Relaxed structures: Sr4TaTi3O12

One point defect at a time was put into Sr4TaTi3O12: O vacancy (next to 1 Ta and 1 Ti); Sr vacancy. The perfect cell has 40 atoms. Its lattice was held, and the atoms relaxed.

Sr4TaTi3O12 (Im-3m), relaxed in r2SCAN+D3(BJ):
{"group": "Im-3m", "cell": {"a": 7.863}, "sites": [["O", "12d", 0, 0.25, 0.5], ["O", "12e", 0, 0, 0.25], ["Sr", "8c", 0.25, 0.25, 0.25], ["Ta", "2a", 0, 0, 0], ["Ti", "6b", 0, 0, 0.5]]}

A neutral O vacancy (next to 1 Ta and 1 Ti) in Sr4TaTi3O12 (Im-3m), 40-atom cell, relaxed in r2SCAN:
{"group": "P4mm", "cell": {"a": 7.887, "c": 7.887}, "sites": [["O", "1a", 0, 0, 0.7524], ["O", "1b", 0.5, 0.5, 0.2503], ["O", "1b", 0.5, 0.5, 0.7499], ["O", "2c", 0, 0.5, 0.2501], ["O", "2c", 0, 0.5, 0.7499], ["O", "4e", 0, 0.2481, 0.0072], ["O", "4e", 0, 0.2482, 0.4938], ["O", "4f", 0.2497, 0.5, 0.9991], ["O", "4f", 0.2501, 0.5, 0.5009], ["Sr", "4d", 0.2499, 0.2499, 0.7495], ["Sr", "4d", 0.2524, 0.2524, 0.2496], ["Ta", "1a", 0, 0, 0.0029], ["Ta", "1b", 0.5, 0.5, 0.5005], ["Ti", "1a", 0, 0, 0.4927], ["Ti", "1b", 0.5, 0.5, 0.9991], ["Ti", "2c", 0, 0.5, 0.0018], ["Ti", "2c", 0, 0.5, 0.4988]]}

A neutral O vacancy (next to 1 Ta and 1 Ti) in Sr4TaTi3O12 (Im-3m), 40-atom cell, relaxed in PBEsol:
{"group": "P4mm", "cell": {"a": 7.855, "c": 7.855}, "sites": [["O", "1a", 0, 0, 0.7511], ["O", "1b", 0.5, 0.5, 0.2496], ["O", "1b", 0.5, 0.5, 0.7504], ["O", "2c", 0, 0.5, 0.2501], ["O", "2c", 0, 0.5, 0.7499], ["O", "4e", 0, 0.248, 0.4933], ["O", "4e", 0, 0.2485, 0.0075], ["O", "4f", 0.2495, 0.5, 0.501], ["O", "4f", 0.2498, 0.5, 0.999], ["Sr", "4d", 0.2508, 0.2508, 0.7497], ["Sr", "4d", 0.2526, 0.2526, 0.2497], ["Ta", "1a", 0, 0, 0.0018], ["Ta", "1b", 0.5, 0.5, 0.5003], ["Ti", "1a", 0, 0, 0.4953], ["Ti", "1b", 0.5, 0.5, 0.9993], ["Ti", "2c", 0, 0.5, 0.0018], ["Ti", "2c", 0, 0.5, 0.4987]]}

A neutral O vacancy (next to 1 Ta and 1 Ti) in Sr4TaTi3O12 (Im-3m), 40-atom cell, relaxed in r2SCAN+D3(BJ):
{"group": "P4mm", "cell": {"a": 7.863, "c": 7.863}, "sites": [["O", "1a", 0, 0, 0.7522], ["O", "1b", 0.5, 0.5, 0.2501], ["O", "1b", 0.5, 0.5, 0.7501], ["O", "2c", 0, 0.5, 0.2501], ["O", "2c", 0, 0.5, 0.7499], ["O", "4e", 0, 0.2483, 0.4936], ["O", "4e", 0, 0.2483, 0.0074], ["O", "4f", 0.2497, 0.5, 0.9991], ["O", "4f", 0.2499, 0.5, 0.501], ["Sr", "4d", 0.2497, 0.2497, 0.7496], ["Sr", "4d", 0.2524, 0.2524, 0.2496], ["Ta", "1a", 0, 0, 0.0037], ["Ta", "1b", 0.5, 0.5, 0.5006], ["Ti", "1a", 0, 0, 0.4923], ["Ti", "1b", 0.5, 0.5, 0.9991], ["Ti", "2c", 0, 0.5, 0.0017], ["Ti", "2c", 0, 0.5, 0.4987]]}

A neutral Sr vacancy in Sr4TaTi3O12 (Im-3m), 40-atom cell, relaxed in r2SCAN:
{"group": "R-3m", "cell": {"a": 11.154, "c": 13.661}, "sites": [["O", "18f", 0, 0.2582, 0], ["O", "18g", 0, 0.2486, 0.5], ["O", "18h", 0.0828, 0.1656, 0.6667], ["O", "18h", 0.086, 0.1719, 0.1707], ["Sr", "3b", 0, 0, 0.5], ["Sr", "9d", 0, 0.5, 0.5], ["Sr", "9e", 0, 0.5, 0], ["Ta", "6c", 0, 0, 0.2453], ["Ti", "18h", 0.0021, 0.501, 0.7482]]}

A neutral Sr vacancy in Sr4TaTi3O12 (Im-3m), 40-atom cell, relaxed in PBEsol:
{"group": "R-3m", "cell": {"a": 11.108, "c": 13.605}, "sites": [["O", "18f", 0, 0.2585, 0], ["O", "18g", 0, 0.2483, 0.5], ["O", "18h", 0.0828, 0.1657, 0.6664], ["O", "18h", 0.0862, 0.1725, 0.1707], ["Sr", "3b", 0, 0, 0.5], ["Sr", "9d", 0, 0.5, 0.5], ["Sr", "9e", 0, 0.5, 0], ["Ta", "6c", 0, 0, 0.2455], ["Ti", "18h", 0.0018, 0.5009, 0.7483]]}

A neutral Sr vacancy in Sr4TaTi3O12 (Im-3m), 40-atom cell, relaxed in r2SCAN+D3(BJ):
{"group": "R-3m", "cell": {"a": 11.12, "c": 13.619}, "sites": [["O", "18f", 0, 0.2581, 0], ["O", "18g", 0, 0.2486, 0.5], ["O", "18h", 0.0828, 0.1656, 0.6666], ["O", "18h", 0.086, 0.172, 0.1706], ["Sr", "3b", 0, 0, 0.5], ["Sr", "9d", 0, 0.5, 0.5], ["Sr", "9e", 0, 0.5, 0], ["Ta", "6c", 0, 0, 0.2453], ["Ti", "18h", 0.0021, 0.5011, 0.7482]]}
